Relaxed structures: Fm-3m CaF2(111) on F-43m BAs(111)A

3 cells of CaF2(111) on 4 of BAs(111)A, with [11-2] along [10-1]; the film is strained by +1.7% and +1.7% in the plane and −1.7% along its normal. The learned potential PET-MAD placed the film on the substrate, for up to three pairs of terminations. DFT then relaxed up to 6 Å on each side of the interface, with the rest of the substrate held and the rest of the film rigid, and the same atoms of each slab alone.

The interface (32 As, 32 B, 18 Ca and 36 F atoms), relaxed in r2SCAN+rVV10:
118
Lattice="6.7606 0 0 3.3803 5.8548 0 0 0 53.76" pbc="T T F"
B 6.76 1.955 6.978
As 3.384 3.907 7.447
As 1.657 1.001 7.733
As 5.11 0.999 7.728
As 6.763 3.866 7.735
B 3.383 2.045 8.329
B 4.994 4.835 8.33
B 8.534 4.835 8.328
B 6.766 1.957 8.732
As 3.384 1.963 10.461
As 5.066 4.878 10.461
As 8.46 4.877 10.461
As 6.762 1.953 10.67
B 3.382 0.001 11.162
B 1.716 2.942 11.208
B 5.048 2.944 11.209
B 3.382 5.826 11.209
As 0 0 13.265
As 3.38 0 13.265
As 1.69 2.927 13.265
As 5.07 2.927 13.265
B 1.69 0.976 13.955
B 5.07 0.976 13.955
B 3.38 3.903 13.955
B 6.761 3.903 13.955
As 1.69 0.976 16.025
As 5.07 0.976 16.025
As 3.38 3.903 16.025
As 6.761 3.903 16.025
B 3.38 1.952 16.715
B 6.761 1.952 16.715
B 5.07 4.879 16.715
B 8.451 4.879 16.715
As 3.38 1.952 18.785
As 6.761 1.952 18.785
As 5.07 4.879 18.785
As 8.451 4.879 18.785
B 0 0 19.475
B 3.38 0 19.475
B 1.69 2.927 19.475
B 5.07 2.927 19.475
As 0 0 21.545
As 3.38 0 21.545
As 1.69 2.927 21.545
As 5.07 2.927 21.545
B 1.69 0.976 22.235
B 5.07 0.976 22.235
B 3.38 3.903 22.235
B 6.761 3.903 22.235
As 1.696 0.977 24.295
As 5.084 0.961 24.302
As 3.371 3.92 24.305
As 6.747 3.897 24.332
B 3.402 1.961 24.925
B 6.771 1.928 24.995
B 5.051 4.896 25.003
B 8.434 4.872 25.026
As 3.396 1.967 27.017
As 6.794 1.864 27.094
As 5.013 4.944 27.105
As 8.598 4.969 27.241
B 8.401 2.978 27.271
B 6.783 5.789 27.26
B 5.156 2.965 27.651
F 5.164 2.969 29.167
F 2.212 1.096 29.959
F 8.958 5.02 30.143
Ca 4.396 1.024 30.44
Ca 4.397 5.092 30.373
Ca 7.982 3.044 30.46
F 6.587 1.361 31.131
F 6.551 4.749 31.105
F 3.5 3.041 31.202
F 4.407 1.015 32.716
F 4.412 5.1 32.693
F 7.903 3.064 32.751
Ca 6.694 1.121 33.464
Ca 3.338 3.069 33.485
Ca 6.684 4.989 33.46
F 2.2 1.105 34.236
F 5.568 3.06 34.197
F 8.964 5.016 34.24
F 6.71 1.112 35.795
F 3.33 3.064 35.795
F 6.71 5.015 35.795
Ca 2.203 1.112 36.548
Ca 5.583 3.064 36.548
Ca 8.963 5.015 36.548
F 4.456 1.111 37.3
F 7.836 3.062 37.3
F 4.456 5.014 37.3
F 2.203 1.112 38.876
F 5.583 3.064 38.876
F 8.963 5.015 38.876
Ca 4.456 1.112 39.629
Ca 7.837 3.064 39.629
Ca 4.456 5.015 39.629
F 6.709 1.111 40.381
F 3.329 3.062 40.381
F 6.709 5.014 40.381
F 4.457 1.109 41.959
F 7.837 3.061 41.959
F 4.457 5.012 41.959
Ca 6.706 1.11 42.716
Ca 3.325 3.062 42.716
Ca 6.706 5.013 42.716
F 2.202 1.108 43.47
F 5.583 3.059 43.47
F 8.963 5.011 43.47
F 6.716 1.109 45.022
F 3.336 3.061 45.022
F 6.716 5.012 45.022
Ca 2.206 1.106 45.783
Ca 5.586 3.058 45.783
Ca 8.966 5.01 45.783
F 4.461 1.108 46.563
F 7.841 3.06 46.563
F 4.461 5.011 46.563

The strained slab of Fm-3m CaF2(111) alone (18 Ca and 36 F atoms), relaxed in r2SCAN+rVV10:
54
Lattice="6.7606 0 0 3.3803 5.8548 0 0 0 30.24" pbc="T T F"
F 2.27 1.153 6.647
F 5.648 3.104 6.647
F 9.03 5.056 6.649
Ca 4.52 1.151 7.422
Ca 7.902 3.102 7.424
Ca 4.52 5.054 7.423
F 6.775 1.151 8.189
F 3.392 3.102 8.189
F 6.774 5.051 8.188
F 4.52 1.15 9.733
F 7.9 3.102 9.736
F 4.519 5.053 9.734
Ca 6.771 1.149 10.492
Ca 3.391 3.101 10.493
Ca 6.771 5.053 10.491
F 2.265 1.149 11.247
F 5.644 3.101 11.247
F 9.026 5.052 11.247
F 6.771 1.149 12.825
F 3.39 3.101 12.825
F 6.771 5.053 12.825
Ca 2.264 1.149 13.577
Ca 5.644 3.101 13.577
Ca 9.024 5.053 13.577
F 4.516 1.148 14.33
F 7.897 3.099 14.33
F 4.516 5.051 14.33
F 2.264 1.149 15.906
F 5.644 3.101 15.906
F 9.024 5.053 15.906
Ca 4.517 1.149 16.658
Ca 7.897 3.101 16.658
Ca 4.517 5.053 16.658
F 6.77 1.148 17.411
F 3.39 3.099 17.411
F 6.77 5.051 17.411
F 4.517 1.147 18.988
F 7.898 3.098 18.988
F 4.517 5.05 18.988
Ca 6.766 1.148 19.746
Ca 3.386 3.099 19.746
Ca 6.767 5.051 19.746
F 2.263 1.145 20.5
F 5.643 3.097 20.5
F 9.024 5.048 20.5
F 6.777 1.147 22.051
F 3.396 3.098 22.051
F 6.777 5.05 22.051
Ca 2.266 1.144 22.812
Ca 5.647 3.095 22.812
Ca 9.027 5.047 22.812
F 4.522 1.145 23.593
F 7.902 3.097 23.593
F 4.522 5.049 23.593

The interface (32 As, 32 B, 18 Ca and 36 F atoms), relaxed in r2SCAN+rVV10:
118
Lattice="6.7606 0 0 3.3803 5.8548 0 0 0 56" pbc="T T F"
As 1.729 0.989 7.603
As 5.045 1.001 7.603
As 3.383 3.866 7.603
B 3.382 1.95 8.593
B 6.767 1.071 8.774
B 4.311 5.318 8.777
B 9.213 5.317 8.774
As 3.379 1.951 10.636
As 6.762 1.909 10.663
As 5.034 4.903 10.663
As 8.489 4.901 10.663
B 3.38 0.003 11.32
B 1.695 2.923 11.321
B 5.065 2.924 11.321
B 0 0 11.475
As 0 0 13.436
As 3.38 0 13.436
As 1.69 2.927 13.436
As 5.07 2.927 13.436
B 1.69 0.976 14.126
B 5.07 0.976 14.126
B 3.38 3.903 14.126
B 6.761 3.903 14.126
As 1.69 0.976 16.196
As 5.07 0.976 16.196
As 3.38 3.903 16.196
As 6.761 3.903 16.196
B 3.38 1.952 16.886
B 6.761 1.952 16.886
B 5.07 4.879 16.886
B 8.451 4.879 16.886
As 3.38 1.952 18.956
As 6.761 1.952 18.956
As 5.07 4.879 18.956
As 8.451 4.879 18.956
B 0 0 19.646
B 3.38 0 19.646
B 1.69 2.927 19.646
B 5.07 2.927 19.646
As 0 0 21.716
As 3.38 0 21.716
As 1.69 2.927 21.716
As 5.07 2.927 21.716
B 1.69 0.976 22.406
B 5.07 0.976 22.406
B 3.38 3.903 22.406
B 6.761 3.903 22.406
As 1.688 1.003 24.467
As 5.068 0.973 24.533
As 3.35 3.885 24.467
As 6.783 3.884 24.466
B 5.068 4.875 24.915
B 3.382 1.946 25.236
B 6.754 1.944 25.235
B 8.445 4.88 25.234
As 5.065 4.872 26.863
As 3.399 1.934 27.44
As 6.737 1.926 27.44
As 8.44 4.896 27.437
B 1.685 2.919 27.623
B 5.072 3.149 27.963
B 3.57 5.723 27.964
B 6.551 5.735 27.968
As 5.047 4.865 29.465
F 7.122 0.821 31.529
F 3.75 2.672 31.471
F 7.248 4.627 31.515
Ca 2.655 0.75 32.264
Ca 6.029 2.715 32.266
Ca 9.43 4.656 32.27
F 4.891 0.76 33.028
F 8.306 2.697 33.04
F 4.913 4.656 33.013
F 2.648 0.738 34.574
F 6.03 2.705 34.568
F 9.421 4.657 34.57
Ca 4.904 0.747 35.328
Ca 8.286 2.697 35.33
Ca 4.906 4.651 35.333
F 7.156 0.749 36.081
F 3.777 2.698 36.079
F 7.161 4.648 36.081
F 4.902 0.743 37.651
F 8.282 2.695 37.651
F 4.902 4.646 37.651
Ca 7.155 0.743 38.404
Ca 3.775 2.695 38.404
Ca 7.155 4.646 38.404
F 2.648 0.741 39.157
F 6.028 2.693 39.157
F 9.408 4.645 39.157
F 7.155 0.743 40.732
F 3.775 2.695 40.732
F 7.155 4.646 40.732
Ca 2.648 0.743 41.485
Ca 6.028 2.695 41.485
Ca 9.409 4.646 41.485
F 4.901 0.741 42.238
F 8.281 2.693 42.238
F 4.901 4.645 42.238
F 2.648 0.74 43.815
F 6.029 2.692 43.815
F 9.409 4.643 43.815
Ca 4.898 0.741 44.572
Ca 8.278 2.693 44.572
Ca 4.898 4.644 44.572
F 7.155 0.739 45.327
F 3.774 2.69 45.327
F 7.155 4.642 45.327
F 4.908 0.74 46.878
F 8.288 2.692 46.878
F 4.908 4.643 46.878
Ca 7.158 0.737 47.639
Ca 3.778 2.689 47.639
Ca 7.158 4.64 47.639
F 2.653 0.739 48.419
F 6.033 2.691 48.419
F 9.414 4.642 48.419
